Relaxed structures from a DFT study of interstitial H near the interface of pseudomorphic Al0.25Ga0.75N on GaN(0001)

They can include metastable forms and reference structures, such as a clean host or a free molecule. Learned potentials proposed many of the starting structures, and made any amorphous part.

A periodic cell (Al40Ga280HN320, charge -1), relaxed in HSE06:
641
Lattice="12.7344 11.0283 0 -12.7344 11.0283 0 0 0 25.7721" pbc="T T T"
N -0.001 1.841 0.715
N -4.779 4.596 0.715
N -1.589 4.597 0.714
N 1.588 4.593 0.716
N 4.771 4.585 0.719
N 6.322 7.327 0.734
N -6.368 7.352 0.67
N -3.185 7.354 0.714
N -0.004 7.353 0.67
N 3.172 7.353 0.719
N -11.142 10.108 0.715
N -7.962 10.107 0.715
N -4.775 10.106 0.714
N -1.596 10.107 0.715
N 1.591 10.108 0.715
N 4.772 10.109 0.708
N 11.137 10.108 0.71
N -9.553 12.863 0.67
N -6.368 12.866 0.716
N -3.185 12.863 0.671
N -0.001 12.865 0.714
N 3.18 12.868 0.671
N 6.361 12.879 0.717
N 9.553 12.876 0.674
N -4.778 15.621 0.708
N -1.586 15.613 0.717
N 1.589 15.622 0.716
N 4.774 15.626 0.714
N 0.008 18.379 0.673
N 3.185 18.384 0.714
N 7.958 10.155 0.766
N -3.146 18.358 0.766
Ga -3.182 3.673 1.336
Ga -0.001 3.675 1.349
Ga 3.182 3.667 1.335
Ga -4.781 6.435 1.336
Ga -1.588 6.437 1.335
Ga 1.583 6.437 1.335
Ga -9.554 9.19 1.349
Ga -6.369 9.184 1.336
Ga -3.185 9.19 1.349
Ga 0 9.185 1.336
Ga 3.187 9.189 1.346
Ga 6.374 9.18 1.338
Ga 9.538 9.184 1.347
Ga -11.14 11.949 1.335
Ga -1.598 11.95 1.336
Ga 1.596 11.949 1.335
Ga 4.772 11.947 1.333
Ga 11.133 11.946 1.333
Ga -7.965 11.95 1.336
Ga -4.772 11.95 1.335
Ga 7.961 11.971 1.35
Ga -6.367 14.708 1.346
Ga -3.186 14.702 1.332
Ga -0.001 14.7 1.348
Ga 3.182 14.699 1.336
Ga 6.363 14.707 1.348
Ga -4.782 17.474 1.338
Ga -1.571 17.453 1.35
Ga 1.588 17.465 1.336
Ga 4.779 17.465 1.335
Ga -0.007 20.212 1.333
Ga 4.76 6.424 1.353
N -3.184 3.678 3.297
N -0.002 3.676 3.304
N 3.18 3.67 3.297
N -4.779 6.435 3.295
N -1.592 6.436 3.295
N 1.584 6.434 3.297
N 4.763 6.426 3.317
N -9.552 9.19 3.304
N -6.369 9.188 3.295
N -3.185 9.19 3.303
N -0.002 9.188 3.296
N 3.181 9.19 3.304
N 6.363 9.19 3.306
N 9.551 9.191 3.312
N -11.143 11.947 3.295
N -7.963 11.947 3.296
N -4.775 11.947 3.295
N -1.595 11.947 3.296
N 1.593 11.947 3.295
N 4.772 11.95 3.296
N 11.139 11.949 3.296
N 7.959 11.962 3.313
N -6.369 14.703 3.304
N -3.184 14.7 3.296
N 0.001 14.701 3.304
N 3.183 14.703 3.296
N 6.365 14.709 3.304
N -4.779 17.458 3.306
N -1.58 17.455 3.313
N 1.592 17.462 3.297
N 4.777 17.464 3.295
N -0.001 20.216 3.296
Ga -0.002 1.836 3.929
Ga -4.776 4.596 3.93
Ga -1.594 4.597 3.93
Ga 1.591 4.595 3.93
Ga 4.771 4.591 3.935
Ga 6.362 7.35 3.929
Ga -6.368 7.352 3.933
Ga -3.185 7.351 3.93
Ga -0.002 7.352 3.934
Ga 3.178 7.351 3.935
Ga -11.147 10.109 3.929
Ga -7.96 10.11 3.93
Ga -4.778 10.11 3.93
Ga -1.592 10.11 3.93
Ga 1.591 10.109 3.929
Ga 4.775 10.11 3.93
Ga 7.956 10.114 3.926
Ga 11.14 10.109 3.929
Ga -9.554 12.865 3.933
Ga -6.369 12.866 3.929
Ga -3.185 12.867 3.932
Ga 0 12.864 3.93
Ga 3.183 12.866 3.932
Ga 6.363 12.869 3.934
Ga 9.551 12.87 3.938
Ga -4.776 15.623 3.93
Ga -1.592 15.62 3.934
Ga 1.591 15.623 3.93
Ga 4.773 15.625 3.93
Ga -3.182 18.377 3.925
Ga 0.002 18.38 3.937
Ga 3.183 18.38 3.93
N -0.001 1.838 5.888
N -4.777 4.596 5.889
N -1.593 4.596 5.889
N 1.591 4.595 5.889
N 4.773 4.591 5.894
N -6.368 7.352 5.891
N -3.185 7.352 5.889
N -0.003 7.352 5.891
N 3.179 7.353 5.894
N 6.364 7.351 5.892
N -11.144 10.109 5.888
N -7.96 10.109 5.888
N -4.777 10.108 5.888
N -1.593 10.109 5.889
N 1.589 10.11 5.889
N 4.772 10.111 5.891
N 7.957 10.111 5.89
N 11.143 10.11 5.89
N -9.552 12.865 5.891
N -6.369 12.864 5.888
N -3.185 12.865 5.89
N -0.001 12.865 5.889
N 3.181 12.867 5.89
N 6.363 12.869 5.893
N 9.552 12.869 5.895
N -4.776 15.621 5.891
N -1.593 15.62 5.893
N 1.591 15.623 5.889
N 4.773 15.625 5.889
N -3.184 18.379 5.89
N 0.002 18.381 5.895
N 3.183 18.38 5.889
Ga -3.185 3.678 6.524
Ga -0.001 3.676 6.522
Ga 3.181 3.675 6.524
Ga -4.776 6.433 6.523
Ga -1.594 6.433 6.524
Ga 1.589 6.433 6.524
Ga 4.773 6.432 6.521
Ga -9.552 9.19 6.523
Ga -6.369 9.191 6.523
Ga -3.185 9.19 6.523
Ga -0.001 9.191 6.523
Ga 3.182 9.191 6.524
Ga 6.366 9.19 6.519
Ga 9.549 9.19 6.519
Ga -11.145 11.947 6.522
Ga -7.96 11.947 6.523
Ga -4.777 11.947 6.522
Ga -1.593 11.947 6.523
Ga 1.59 11.947 6.522
Ga 4.773 11.947 6.524
Ga 7.957 11.948 6.521
Ga 11.142 11.947 6.523
Ga -6.368 14.703 6.524
Ga -3.185 14.703 6.524
Ga -0.001 14.703 6.524
Ga 3.182 14.705 6.523
Ga 6.365 14.706 6.524
Ga -4.776 17.461 6.519
Ga -1.593 17.461 6.521
Ga 1.592 17.461 6.524
Ga 4.774 17.462 6.524
Ga -0.001 20.219 6.523
N -3.185 3.678 8.481
N -0.002 3.676 8.482
N 3.181 3.675 8.481
N -4.777 6.434 8.48
N -1.594 6.433 8.481
N 1.589 6.432 8.481
N 4.773 6.432 8.479
N -9.552 9.19 8.482
N -6.369 9.19 8.48
N -3.185 9.19 8.482
N -0.002 9.19 8.48
N 3.181 9.191 8.483
N 6.365 9.191 8.479
N 9.55 9.191 8.481
N -11.144 11.947 8.48
N -7.96 11.946 8.48
N -4.777 11.946 8.48
N -1.593 11.947 8.48
N 1.59 11.947 8.48
N 4.774 11.948 8.481
N 7.957 11.948 8.479
N 11.142 11.948 8.481
N -6.369 14.703 8.483
N -3.185 14.703 8.481
N 0 14.704 8.483
N 3.183 14.705 8.48
N 6.366 14.706 8.483
N -4.776 17.46 8.478
N -1.592 17.461 8.479
N 1.592 17.461 8.481
N 4.774 17.462 8.48
N -0.001 20.219 8.481
Ga -0.001 1.837 9.116
Ga -4.776 4.596 9.117
Ga -1.594 4.596 9.116
Ga 1.591 4.595 9.116
Ga 4.773 4.595 9.114
Ga -6.368 7.352 9.114
Ga -3.185 7.351 9.117
Ga -0.002 7.352 9.114
Ga 3.182 7.351 9.114
Ga 6.366 7.352 9.109
Ga -11.145 10.11 9.116
Ga -7.959 10.11 9.116
Ga -4.778 10.11 9.116
Ga -1.592 10.11 9.116
Ga 1.589 10.11 9.116
Ga 4.775 10.11 9.114
Ga 7.957 10.11 9.112
Ga 11.142 10.11 9.114
Ga -9.552 12.866 9.113
Ga -6.369 12.864 9.116
Ga -3.185 12.866 9.113
Ga -0.001 12.864 9.116
Ga 3.182 12.866 9.113
Ga 6.366 12.865 9.114
Ga 9.549 12.867 9.112
Ga -4.776 15.624 9.114
Ga -1.594 15.624 9.114
Ga 1.592 15.624 9.116
Ga 4.773 15.624 9.116
Ga -3.185 18.379 9.112
Ga -0.001 18.38 9.112
Ga 3.183 18.379 9.116
N -0.001 1.836 11.073
N -4.774 4.597 11.074
N -1.595 4.597 11.074
N 1.593 4.596 11.073
N 4.771 4.596 11.072
N -3.185 7.349 11.074
N 3.182 7.349 11.072
N -6.368 7.352 11.069
N -0.002 7.352 11.068
N 6.366 7.352 11.065
N -11.145 10.111 11.073
N -7.958 10.11 11.073
N -4.779 10.11 11.074
N -1.591 10.11 11.073
N 1.587 10.111 11.073
N 4.776 10.111 11.072
N 7.955 10.111 11.07
N 11.144 10.111 11.072
N -9.552 12.866 11.068
N -6.368 12.862 11.073
N -3.185 12.865 11.068
N -0.002 12.863 11.073
N 3.182 12.867 11.068
N 6.366 12.865 11.072
N 9.55 12.867 11.067
N -4.774 15.624 11.072
N -1.595 15.624 11.072
N 1.593 15.625 11.073
N 4.772 15.625 11.074
N -3.185 18.378 11.07
N 0 18.38 11.067
N 3.183 18.378 11.074
Ga -3.185 3.674 11.711
Ga -0.001 3.676 11.7
Ga 3.182 3.674 11.71
Ga -4.779 6.434 11.713
Ga -1.591 6.434 11.712
Ga 1.588 6.434 11.711
Ga 4.776 6.434 11.708
Ga -9.552 9.19 11.7
Ga -6.368 9.188 11.712
Ga -3.185 9.19 11.701
Ga -0.002 9.188 11.711
Ga 3.182 9.19 11.698
Ga 6.366 9.188 11.707
Ga 9.55 9.19 11.696
Ga -11.142 11.948 11.711
Ga -7.962 11.948 11.711
Ga -4.775 11.948 11.711
Ga -1.595 11.948 11.711
Ga 1.592 11.948 11.711
Ga 4.772 11.949 11.709
Ga 7.96 11.949 11.708
Ga 11.14 11.949 11.71
Ga -6.369 14.704 11.698
Ga -3.185 14.702 11.709
Ga -0.001 14.704 11.699
Ga 3.182 14.702 11.711
Ga 6.366 14.705 11.7
Ga -4.779 17.462 11.707
Ga -1.591 17.462 11.708
Ga 1.589 17.462 11.71
Ga 4.776 17.463 11.712
Ga -0.001 20.216 11.709
N -0.001 3.677 13.648
N -9.551 9.19 13.648
N -3.185 9.19 13.649
N 3.182 9.19 13.645
N 9.55 9.191 13.643
N -6.369 14.703 13.645
N 0 14.704 13.646
N 6.366 14.706 13.647
N -3.185 3.643 13.671
N 3.182 3.641 13.67
N -4.807 6.451 13.673
N -1.563 6.451 13.673
N 1.56 6.45 13.671
N 4.804 6.45 13.667
N -6.368 9.155 13.672
N -0.002 9.155 13.672
N 6.365 9.156 13.667
N -11.113 11.965 13.671
N -7.991 11.964 13.671
N -4.746 11.964 13.671
N -1.623 11.964 13.671
N 1.62 11.965 13.671
N 4.744 11.966 13.669
N 7.988 11.966 13.668
N 11.112 11.966 13.669
N -3.184 14.668 13.669
N 3.183 14.67 13.671
N -4.807 17.478 13.667
N -1.562 17.479 13.668
N 1.561 17.479 13.67
N 4.805 17.479 13.672
N 0 20.184 13.669
Ga -0.001 1.84 14.289
Ga -4.778 4.594 14.29
Ga -1.591 4.594 14.29
Ga 1.589 4.594 14.29
Ga 4.775 4.594 14.286
Al -6.368 7.352 14.277
Ga -3.185 7.354 14.291
Al -0.001 7.352 14.276
Ga 3.182 7.354 14.286
Al 6.366 7.352 14.27
Ga -11.142 10.109 14.288
Ga -7.962 10.108 14.29
Ga -4.775 10.108 14.29
Ga -1.595 10.108 14.29
Ga 1.592 10.109 14.288
Ga 4.772 10.109 14.286
Ga 7.959 10.109 14.284
Ga 11.14 10.109 14.285
Al -9.552 12.867 14.275
Ga -6.368 12.868 14.288
Al -3.185 12.866 14.274
Ga -0.001 12.868 14.289
Al 3.182 12.867 14.274
Ga 6.366 12.869 14.286
Al 9.55 12.867 14.272
Ga -4.778 15.622 14.285
Ga -1.591 15.622 14.286
Ga 1.589 15.623 14.289
Ga 4.776 15.622 14.29
Ga -3.184 18.382 14.284
Al -0.001 18.38 14.272
Ga 3.182 18.382 14.29
N 0 1.875 16.243
N -4.807 4.577 16.246
N -1.562 4.578 16.246
N 1.561 4.578 16.245
N 4.804 4.577 16.239
N -6.368 7.351 16.171
N -3.184 7.386 16.246
N -0.001 7.351 16.17
N 3.182 7.387 16.239
N 6.365 7.352 16.162
N -11.112 10.093 16.243
N -7.99 10.091 16.245
N -4.746 10.091 16.245
N -1.624 10.091 16.245
N 1.619 10.092 16.242
N 4.742 10.093 16.239
N 7.988 10.093 16.237
N 11.113 10.093 16.239
N -9.551 12.867 16.169
N -6.369 12.899 16.242
N -3.184 12.864 16.167
N -0.002 12.902 16.244
N 3.181 12.868 16.167
N 6.366 12.903 16.24
N 9.55 12.868 16.165
N -4.807 15.604 16.239
N -1.562 15.606 16.239
N 1.56 15.606 16.244
N 4.805 15.606 16.245
N -3.184 18.415 16.236
N 0 18.38 16.165
N 3.182 18.415 16.245
Al 0 3.677 16.847
Ga 4.781 6.437 16.845
Al -9.552 9.19 16.846
Al -3.185 9.189 16.847
Al 3.181 9.189 16.841
Ga 6.366 9.183 16.842
Al 9.55 9.191 16.837
Ga -7.968 11.951 16.85
Ga -4.769 11.951 16.849
Ga -1.6 11.951 16.85
Ga 1.598 11.952 16.849
Ga 4.767 11.954 16.845
Ga 7.965 11.953 16.845
Ga 11.134 11.954 16.846
Al -6.37 14.704 16.841
Ga -3.183 14.695 16.845
Al -0.002 14.705 16.846
Al 6.366 14.704 16.847
Ga -4.784 17.465 16.842
Ga -1.585 17.466 16.845
Ga 0 20.209 16.846
Ga -3.184 3.667 16.851
Ga 3.184 3.669 16.851
Ga -4.784 6.436 16.852
Ga -1.585 6.437 16.852
Ga 1.585 6.438 16.852
Ga -6.368 9.181 16.851
Ga -0.001 9.181 16.85
Ga -11.136 11.952 16.85
Ga 3.181 14.697 16.85
Ga 1.582 17.466 16.851
Ga 4.781 17.465 16.852
N 0.001 3.678 18.738
N -9.551 9.189 18.737
N -3.185 9.189 18.738
N 3.177 9.188 18.729
N 9.552 9.192 18.723
N -6.373 14.701 18.729
N -0.002 14.705 18.737
N 6.366 14.704 18.738
N -3.184 3.638 18.807
N 3.185 3.64 18.807
N -4.809 6.451 18.808
N -1.559 6.451 18.808
N 1.561 6.453 18.807
N 4.806 6.452 18.796
N -6.368 9.152 18.807
N -0.002 9.152 18.806
N 6.363 9.155 18.792
N -11.11 11.967 18.805
N -7.993 11.965 18.805
N -4.744 11.965 18.804
N -1.625 11.964 18.805
N 1.622 11.967 18.804
N 4.741 11.973 18.797
N 7.991 11.969 18.797
N 11.11 11.971 18.799
N -3.18 14.663 18.797
N 3.181 14.669 18.805
N -4.809 17.477 18.792
N -1.558 17.48 18.796
N 1.557 17.481 18.806
N 4.806 17.48 18.808
N 0.003 20.18 18.799
Ga -0.001 1.847 19.412
Ga -4.783 4.589 19.414
Ga -1.585 4.59 19.414
Ga 1.587 4.593 19.415
Ga 4.784 4.597 19.417
Al -6.369 7.351 19.412
Ga -3.184 7.359 19.414
Al 0.002 7.351 19.413
Ga 3.189 7.36 19.417
Al 6.366 7.353 19.399
Ga -11.137 10.106 19.412
Ga -7.967 10.105 19.413
Ga -4.77 10.105 19.412
Ga -1.599 10.104 19.413
Ga 1.597 10.105 19.411
Ga 4.761 10.11 19.397
Ga 7.965 10.107 19.401
Ga 11.139 10.108 19.398
Al -9.551 12.869 19.412
Ga -6.369 12.875 19.411
Al -3.184 12.866 19.409
Ga -0.002 12.876 19.413
Al 3.182 12.868 19.409
Ga 6.368 12.871 19.415
Al 9.548 12.864 19.413
Ga -4.783 15.613 19.397
Ga -1.588 15.624 19.414
Ga 1.581 15.621 19.414
Ga 4.781 15.618 19.414
Ga -3.184 18.389 19.401
Al -0.005 18.381 19.413
Ga 3.181 18.388 19.414
N -6.368 7.35 21.301
N 0.003 7.35 21.302
N 6.37 7.355 21.276
N 4.723 10.103 21.34
N 7.991 10.091 21.345
N 11.124 10.1 21.343
N -9.549 12.87 21.301
N -3.184 12.861 21.296
N 3.178 12.871 21.297
N 9.547 12.862 21.301
N -4.809 15.583 21.34
N -3.186 18.42 21.345
N -0.007 18.382 21.3
N 0.003 1.879 21.367
N -4.809 4.574 21.37
N -1.56 4.574 21.371
N 1.563 4.579 21.371
N 4.812 4.585 21.372
N -3.184 7.387 21.37
N 3.192 7.391 21.372
N -11.107 10.093 21.367
N -7.992 10.088 21.369
N -4.744 10.088 21.369
N -1.626 10.088 21.369
N 1.617 10.093 21.366
N -6.369 12.898 21.366
N -0.004 12.907 21.369
N 6.369 12.899 21.37
N -1.564 15.611 21.369
N 1.555 15.607 21.369
N 4.807 15.602 21.371
N 3.181 18.416 21.37
Ga 6.352 9.192 21.944
Al 9.56 9.198 21.948
Ga -4.783 17.45 21.944
Ga -3.185 3.66 21.977
Al 0.004 3.678 21.976
Ga 3.191 3.675 21.979
Ga -4.784 6.433 21.975
Ga -1.582 6.435 21.975
Ga 1.594 6.441 21.979
Ga 4.807 6.452 22.002
Al -9.552 9.19 21.975
Ga -6.368 9.18 21.974
Al -3.185 9.188 21.975
Ga -0.001 9.18 21.974
Al 3.181 9.194 21.972
Ga 7.966 11.933 21.996
Ga -11.134 11.954 21.974
Ga -7.968 11.951 21.974
Ga -4.769 11.951 21.973
Ga -1.601 11.95 21.974
Ga 1.596 11.954 21.974
Ga 4.764 11.953 21.971
Ga 11.135 11.952 21.973
Al -6.367 14.702 21.972
Ga -3.186 14.694 21.971
Al -0.008 14.71 21.977
Ga 3.178 14.697 21.975
Al 6.367 14.697 21.978
Ga -1.602 17.477 21.996
Ga 1.574 17.469 21.977
Ga 4.78 17.463 21.975
Ga -0.002 20.212 21.973
N 9.612 9.228 23.807
N -3.185 3.631 23.933
N 3.194 3.646 23.934
N 0.006 3.683 23.869
N -4.81 6.45 23.931
N -1.555 6.451 23.931
N 1.571 6.458 23.934
N -6.368 9.147 23.93
N -0.007 9.148 23.93
N -9.548 9.188 23.868
N -3.186 9.186 23.868
N 3.162 9.196 23.864
N 6.288 9.205 23.856
N 7.993 11.938 23.945
N -11.103 11.972 23.93
N -7.996 11.961 23.93
N -4.742 11.961 23.93
N -1.626 11.959 23.93
N 1.619 11.971 23.93
N 4.727 11.987 23.926
N 11.118 11.981 23.928
N -3.175 14.645 23.926
N -6.375 14.684 23.864
N -0.008 14.709 23.87
N 3.175 14.673 23.931
N 6.366 14.699 23.87
N -4.804 17.388 23.856
N -1.585 17.498 23.945
N 1.549 17.485 23.932
N 4.807 17.479 23.931
N 0.014 20.184 23.928
N 4.86 6.483 23.953
Ga 0.003 1.849 24.532
Ga -4.781 4.585 24.532
Ga -1.588 4.588 24.532
Ga 1.596 4.599 24.533
Ga 4.799 4.622 24.533
Al -6.369 7.349 24.541
Ga -3.183 7.353 24.532
Al 0.007 7.35 24.541
Ga 3.218 7.361 24.533
Ga -11.135 10.109 24.532
Ga -7.965 10.104 24.533
Ga -4.772 10.103 24.532
Ga -1.598 10.103 24.533
Ga 1.588 10.108 24.532
Ga 4.749 10.122 24.516
Ga 11.148 10.114 24.52
Al 9.541 12.849 24.542
Al -9.547 12.873 24.541
Ga -6.371 12.866 24.532
Al -3.182 12.859 24.541
Ga -0.006 12.877 24.531
Al 3.177 12.874 24.541
Ga 6.377 12.852 24.531
Ga -4.779 15.597 24.516
Ga -1.601 15.642 24.531
Ga 1.578 15.626 24.533
Ga 4.779 15.616 24.531
Al -0.022 18.383 24.542
Ga 3.177 18.384 24.531
Al 6.507 7.434 24.587
Ga 7.955 9.991 24.562
Ga -3.29 18.439 24.562
H 7.934 8.258 25.205
